Relaxed crystal structures

PtZn3 (Pm-3m), relaxed in r2SCAN+rVV10:
{"group": "Pm-3m", "cell": {"a": 3.807}, "sites": [["Pt", "1a", 0, 0, 0], ["Zn", "3c", 0, 0.5, 0.5]]}

PtZn3 (I4/mmm), relaxed in r2SCAN+rVV10:
{"group": "I4/mmm", "cell": {"a": 3.725, "c": 7.928}, "sites": [["Pt", "2a", 0, 0, 0], ["Zn", "2b", 0, 0, 0.5], ["Zn", "4d", 0, 0.5, 0.25]]}

PtZn2Ga (P4/mmm), relaxed in r2SCAN+rVV10:
{"group": "P4/mmm", "cell": {"a": 3.819, "c": 3.881}, "sites": [["Pt", "1a", 0, 0, 0], ["Ga", "1c", 0.5, 0.5, 0], ["Zn", "2e", 0, 0.5, 0.5]]}

PtZn2Ga (P63/mmc), relaxed in r2SCAN+rVV10:
{"group": "P6_3/mmc", "cell": {"a": 4.228, "c": 7.976}, "sites": [["Pt", "2c", "1/3", "2/3", 0.25], ["Zn", "4f", "1/3", "2/3", 0.5759], ["Ga", "2b", 0, 0, 0.25]]}

PtCdZn2 (I4/mmm), relaxed in r2SCAN:
{"group": "I4/mmm", "cell": {"a": 3.995, "c": 7.774}, "sites": [["Pt", "2a", 0, 0, 0], ["Cd", "2b", 0, 0, 0.5], ["Zn", "4d", 0, 0.5, 0.25]]}

PtZn2 (Cmmm), relaxed in r2SCAN+rVV10:
{"group": "Cmmm", "cell": {"a": 11.689, "b": 3.859, "c": 3.706}, "sites": [["Pt", "4g", 0.3433, 0, 0], ["Zn", "4h", 0.1732, 0, 0.5], ["Zn", "2a", 0, 0, 0], ["Zn", "2c", 0.5, 0, 0.5]]}

Pt2Ga2Al (P-3m1), relaxed in r2SCAN+rVV10:
{"group": "P-3m1", "cell": {"a": 4.231, "c": 5.166}, "sites": [["Pt", "2d", "1/3", "2/3", 0.1606], ["Al", "1a", 0, 0, 0], ["Ga", "2d", "1/3", "2/3", 0.6441]]}

Pt2Ga2Si (P-3m1), relaxed in r2SCAN:
{"group": "P-3m1", "cell": {"a": 4.136, "c": 5.411}, "sites": [["Pt", "2d", "1/3", "2/3", 0.1688], ["Si", "1a", 0, 0, 0], ["Ga", "2d", "1/3", "2/3", 0.6368]]}

PtZnGa (Pnma), relaxed in r2SCAN+rVV10:
{"group": "Pnma", "cell": {"a": 5.541, "b": 3.946, "c": 8.236}, "sites": [["Pt", "4c", 0.7545, 0.25, 0.1586], ["Zn", "4c", 0.065, 0.25, 0.6612], ["Ga", "4c", 0.1724, 0.25, 0.0357]]}

Pt2InGaAl (P3m1), relaxed in r2SCAN+rVV10:
{"group": "P3m1", "cell": {"a": 4.289, "c": 5.403}, "sites": [["Pt", "1b", "1/3", "2/3", 0.145], ["Pt", "1c", "2/3", "1/3", 0.8433], ["Al", "1a", 0, 0, 0.0084], ["In", "1b", "1/3", "2/3", 0.6309], ["Ga", "1c", "2/3", "1/3", 0.3416]]}

Pt2Ga2Al (P-4c2), relaxed in r2SCAN+rVV10:
{"group": "P-4c2", "cell": {"a": 5.88, "c": 9.24}, "sites": [["Pt", "2b", 0.5, 0.5, 0.25], ["Pt", "2c", 0, 0, 0], ["Pt", "4i", 0, 0.5, 0.1344], ["Al", "4e", 0.1688, 0.1688, 0.25], ["Ga", "8j", 0.3499, 0.2063, 0.5883]]}

Pt2Ga2Al (P3m1), relaxed in r2SCAN+rVV10:
{"group": "P3m1", "cell": {"a": 4.207, "c": 5.228}, "sites": [["Pt", "1b", "1/3", "2/3", 0.168], ["Pt", "1c", "2/3", "1/3", 0.8315], ["Ga", "1a", 0, 0, -0.0044], ["Al", "1b", "1/3", "2/3", 0.6454], ["Ga", "1c", "2/3", "1/3", 0.3561]]}
